Relaxed structures: P63/mmc MoTe2(0001) on Fm-3m SrS(100)

5 cells of MoTe2(0001) on 3 of SrS(100), with [1-100] along [001]; the film is strained by +1.9% and −1.9% in the plane and +0.0% along its normal. The learned potential PET-MAD placed the film on the substrate, for up to three pairs of terminations. DFT then relaxed up to 6 Å on each side of the interface, with the rest of the substrate held and the rest of the film rigid, and the same atoms of each slab alone.

The interface (20 Mo, 18 S, 18 Sr and 40 Te atoms), relaxed in r2SCAN+rVV10:
96
Lattice="4.2603 4.2603 0 -8.5205 4.2603 0 0 0 57.6" pbc="T T F"
S 0.004 0.003 7.127
S -4.257 4.264 7.127
S 0.004 4.264 7.127
Sr -2.126 2.133 7.173
Sr -6.387 6.393 7.173
Sr -2.126 6.393 7.173
Sr 0.005 0.004 10.114
S -2.127 2.134 10.13
S 2.133 2.134 10.13
Sr -4.255 4.264 10.114
Sr 0.005 4.264 10.114
S -2.127 6.395 10.13
S 0 0 13.137
Sr -2.13 2.13 13.137
Sr 2.13 2.13 13.137
S -4.26 4.26 13.137
S 0 4.26 13.137
Sr -2.13 6.39 13.137
Sr 0 0 16.149
S -2.13 2.13 16.149
S 2.13 2.13 16.149
Sr -4.26 4.26 16.149
Sr 0 4.26 16.149
S -2.13 6.39 16.149
Sr -2.13 2.129 19.16
S -4.265 4.255 19.162
S 0.001 4.26 19.157
Sr -6.393 6.386 19.162
Sr -2.134 6.386 19.163
S -4.263 8.515 19.161
S -2.123 2.134 22.134
S 2.122 2.121 22.144
Sr -4.264 4.251 22.137
Sr 0 4.258 22.126
Sr 4.254 4.255 22.136
S -2.14 6.377 22.146
Te 0.238 1.816 25.582
Te -5.707 3.535 25.595
Te -2.31 4.368 25.582
Te 1.087 5.214 25.585
Te -4.854 6.94 25.593
Mo -1.736 2.394 27.371
Mo 1.678 3.243 27.374
Mo -7.687 4.112 27.387
Mo -4.274 4.964 27.389
Mo -0.883 5.807 27.376
Te 0.24 1.822 29.171
Te -5.711 3.524 29.174
Te -2.305 4.369 29.172
Te 1.094 5.221 29.164
Te -4.865 6.937 29.174
Te -1.715 2.418 32.668
Te 1.693 3.27 32.668
Te -7.679 4.122 32.668
Te -4.271 4.974 32.668
Te -0.863 5.826 32.668
Mo 0.263 1.838 34.462
Mo -5.701 3.542 34.462
Mo -2.293 4.394 34.462
Mo 1.115 5.246 34.462
Mo -4.849 6.95 34.462
Te -1.716 2.417 36.258
Te 1.692 3.269 36.258
Te -7.68 4.121 36.258
Te -4.272 4.973 36.258
Te -0.864 5.825 36.258
Te 0.255 1.832 39.791
Te -5.709 3.536 39.791
Te -2.301 4.388 39.791
Te 1.107 5.24 39.791
Te -4.857 6.944 39.791
Mo -1.723 2.412 41.585
Mo 1.685 3.264 41.585
Mo -7.688 4.116 41.585
Mo -4.279 4.968 41.585
Mo -0.871 5.82 41.585
Te 0.257 1.831 43.378
Te -5.708 3.535 43.378
Te -2.3 4.388 43.378
Te 1.109 5.24 43.378
Te -4.856 6.944 43.378
Te -1.694 2.438 46.885
Te 1.714 3.29 46.885
Te -7.659 4.142 46.885
Te -4.251 4.994 46.885
Te -0.842 5.846 46.885
Mo 0.28 1.856 48.678
Mo -5.684 3.56 48.678
Mo -2.276 4.412 48.678
Mo 1.132 5.264 48.678
Mo -4.832 6.968 48.678
Te -1.696 2.435 50.469
Te 1.712 3.287 50.469
Te -7.661 4.139 50.469
Te -4.253 4.991 50.469
Te -0.844 5.843 50.469

The strained slab of P63/mmc MoTe2(0001) alone (20 Mo and 40 Te atoms), relaxed in r2SCAN+rVV10:
60
Lattice="4.2603 4.2603 0 -8.5205 4.2603 0 0 0 38.4" pbc="T T F"
Te 0.247 1.814 6.766
Te -5.717 3.519 6.768
Te -2.308 4.37 6.767
Te 1.1 5.223 6.767
Te -4.864 6.927 6.767
Mo -1.732 2.396 8.556
Mo 1.676 3.247 8.556
Mo -7.698 4.101 8.556
Mo -4.288 4.952 8.556
Mo -0.881 5.804 8.556
Te 0.247 1.813 10.349
Te -5.719 3.519 10.349
Te -2.31 4.371 10.35
Te 1.098 5.222 10.349
Te -4.866 6.927 10.348
Te -1.7 2.431 13.832
Te 1.708 3.283 13.832
Te -7.664 4.135 13.832
Te -4.256 4.987 13.832
Te -0.848 5.839 13.832
Mo 0.278 1.851 15.627
Mo -5.686 3.555 15.627
Mo -2.278 4.407 15.627
Mo 1.13 5.259 15.627
Mo -4.834 6.963 15.627
Te -1.701 2.43 17.423
Te 1.707 3.282 17.423
Te -7.665 4.134 17.423
Te -4.257 4.986 17.423
Te -0.849 5.838 17.423
Te 0.27 1.845 20.955
Te -5.694 3.549 20.955
Te -2.286 4.401 20.955
Te 1.122 5.253 20.955
Te -4.842 6.957 20.955
Mo -1.708 2.425 22.749
Mo 1.7 3.277 22.749
Mo -7.673 4.129 22.749
Mo -4.264 4.981 22.749
Mo -0.856 5.833 22.749
Te 0.272 1.844 24.542
Te -5.693 3.549 24.542
Te -2.284 4.401 24.542
Te 1.124 5.253 24.542
Te -4.841 6.957 24.542
Te -1.679 2.451 28.049
Te 1.729 3.303 28.049
Te -7.644 4.155 28.049
Te -4.236 5.007 28.049
Te -0.827 5.859 28.049
Mo 0.295 1.869 29.842
Mo -5.669 3.573 29.842
Mo -2.261 4.425 29.842
Mo 1.147 5.277 29.842
Mo -4.817 6.981 29.842
Te -1.681 2.448 31.634
Te 1.727 3.3 31.634
Te -7.646 4.152 31.634
Te -4.238 5.004 31.634
Te -0.829 5.856 31.634
